Relaxed structures: Rb2K2HgP2

In Rb2K2HgP2, one Hg atom in 4 was replaced by Al, Ag or In. All runs used one cell of 28 atoms, in which the atoms and the lattice relaxed.

Rb2K2HgP2 (R-3m), relaxed in r2SCAN+rVV10:
{"group": "R-3m", "cell": {"a": 5.681, "c": 27.916}, "sites": [["Hg", "3a", 0, 0, 0], ["K", "6c", 0, 0, 0.3863], ["P", "6c", 0, 0, 0.0854], ["Rb", "6c", 0, 0, 0.2065]]}

Al substituting for Hg in Rb2K2HgP2 (R-3m), 1 in 4, spin-polarized, relaxed in r2SCAN:
{"group": "R-3m", "cell": {"a": 11.544, "c": 27.874}, "sites": [["Al", "3a", 0, 0, 0], ["Hg", "9e", 0, 0.5, 0], ["K", "6c", 0, 0, 0.3879], ["K", "18h", 0.0068, 0.5034, 0.3871], ["P", "6c", 0, 0, 0.0794], ["P", "18h", 0.001, 0.5005, 0.914], ["Rb", "6c", 0, 0, 0.2061], ["Rb", "18h", 0.0004, 0.5002, 0.2082]]}

Al substituting for Hg in Rb2K2HgP2 (R-3m), 1 in 4, spin-polarized, relaxed in PBEsol:
{"group": "R-3m", "cell": {"a": 11.429, "c": 27.557}, "sites": [["Al", "3a", 0, 0, 0], ["Hg", "9e", 0, 0.5, 0], ["K", "6c", 0, 0, 0.3884], ["K", "18h", 0.0061, 0.503, 0.3876], ["P", "6c", 0, 0, 0.0805], ["P", "18h", 0.001, 0.5005, 0.9134], ["Rb", "6c", 0, 0, 0.2067], ["Rb", "18h", 0.0008, 0.5004, 0.2083]]}

Al substituting for Hg in Rb2K2HgP2 (R-3m), 1 in 4, spin-polarized, relaxed in r2SCAN+rVV10:
{"group": "R-3m", "cell": {"a": 11.42, "c": 27.698}, "sites": [["Al", "3a", 0, 0, 0], ["Hg", "9e", 0, 0.5, 0], ["K", "6c", 0, 0, 0.3876], ["K", "18h", 0.0075, 0.5038, 0.3869], ["P", "6c", 0, 0, 0.0797], ["P", "18h", 0.0011, 0.5006, 0.9137], ["Rb", "6c", 0, 0, 0.2051], ["Rb", "18h", 0.0003, 0.5001, 0.792]]}

Ag substituting for Hg in Rb2K2HgP2 (R-3m), 1 in 4, spin-polarized, relaxed in r2SCAN:
{"group": "R-3m", "cell": {"a": 11.425, "c": 28.11}, "sites": [["Ag", "3a", 0, 0, 0], ["Hg", "9e", 0, 0.5, 0], ["K", "6c", 0, 0, 0.3873], ["K", "18h", 0.0043, 0.5021, 0.6157], ["P", "6c", 0, 0, 0.0841], ["P", "18h", 0.0007, 0.5004, 0.0849], ["Rb", "6c", 0, 0, 0.208], ["Rb", "18h", 0.0025, 0.5013, 0.7937]]}

Ag substituting for Hg in Rb2K2HgP2 (R-3m), 1 in 4, spin-polarized, relaxed in PBEsol:
{"group": "R-3m", "cell": {"a": 11.316, "c": 27.752}, "sites": [["Ag", "3a", 0, 0, 0], ["Hg", "9e", 0, 0.5, 0], ["K", "6c", 0, 0, 0.3883], ["K", "18h", 0.0049, 0.5024, 0.615], ["P", "6c", 0, 0, 0.0846], ["P", "18h", 0.0008, 0.5004, 0.0856], ["Rb", "6c", 0, 0, 0.2083], ["Rb", "18h", 0.0029, 0.5015, 0.7934]]}

Ag substituting for Hg in Rb2K2HgP2 (R-3m), 1 in 4, spin-polarized, relaxed in r2SCAN+rVV10:
{"group": "R-3m", "cell": {"a": 11.32, "c": 27.951}, "sites": [["Ag", "3a", 0, 0, 0], ["Hg", "9e", 0, 0.5, 0], ["K", "6c", 0, 0, 0.3868], ["K", "18h", 0.0041, 0.5021, 0.6161], ["P", "6c", 0, 0, 0.0843], ["P", "18h", 0.0007, 0.5003, 0.0852], ["Rb", "6c", 0, 0, 0.2077], ["Rb", "18h", 0.0025, 0.5013, 0.7939]]}

In substituting for Hg in Rb2K2HgP2 (R-3m), 1 in 4, spin-polarized, relaxed in r2SCAN:
{"group": "R-3m", "cell": {"a": 11.529, "c": 28.037}, "sites": [["Hg", "9e", 0, 0.5, 0], ["In", "3a", 0, 0, 0], ["K", "6c", 0, 0, 0.3871], ["K", "18h", 0.0077, 0.5038, 0.3885], ["P", "6c", 0, 0, 0.085], ["P", "18h", 0.0006, 0.5003, 0.9145], ["Rb", "6c", 0, 0, 0.2067], ["Rb", "18h", 0.0019, 0.5009, 0.2075]]}

In substituting for Hg in Rb2K2HgP2 (R-3m), 1 in 4, spin-polarized, relaxed in PBEsol:
{"group": "R-3m", "cell": {"a": 11.415, "c": 27.698}, "sites": [["Hg", "9e", 0, 0.5, 0], ["In", "3a", 0, 0, 0], ["K", "6c", 0, 0, 0.3877], ["K", "18h", 0.0075, 0.5038, 0.3891], ["P", "6c", 0, 0, 0.0858], ["P", "18h", 0.0007, 0.5003, 0.9137], ["Rb", "6c", 0, 0, 0.207], ["Rb", "18h", 0.0021, 0.501, 0.2077]]}

In substituting for Hg in Rb2K2HgP2 (R-3m), 1 in 4, spin-polarized, relaxed in r2SCAN+rVV10:
{"group": "R-3m", "cell": {"a": 11.429, "c": 27.869}, "sites": [["Hg", "9e", 0, 0.5, 0], ["In", "3a", 0, 0, 0], ["K", "6c", 0, 0, 0.3867], ["K", "18h", 0.0077, 0.5039, 0.3883], ["P", "6c", 0, 0, 0.0854], ["P", "18h", 0.0006, 0.5003, 0.9141], ["Rb", "6c", 0, 0, 0.2064], ["Rb", "18h", 0.0019, 0.5009, 0.2074]]}
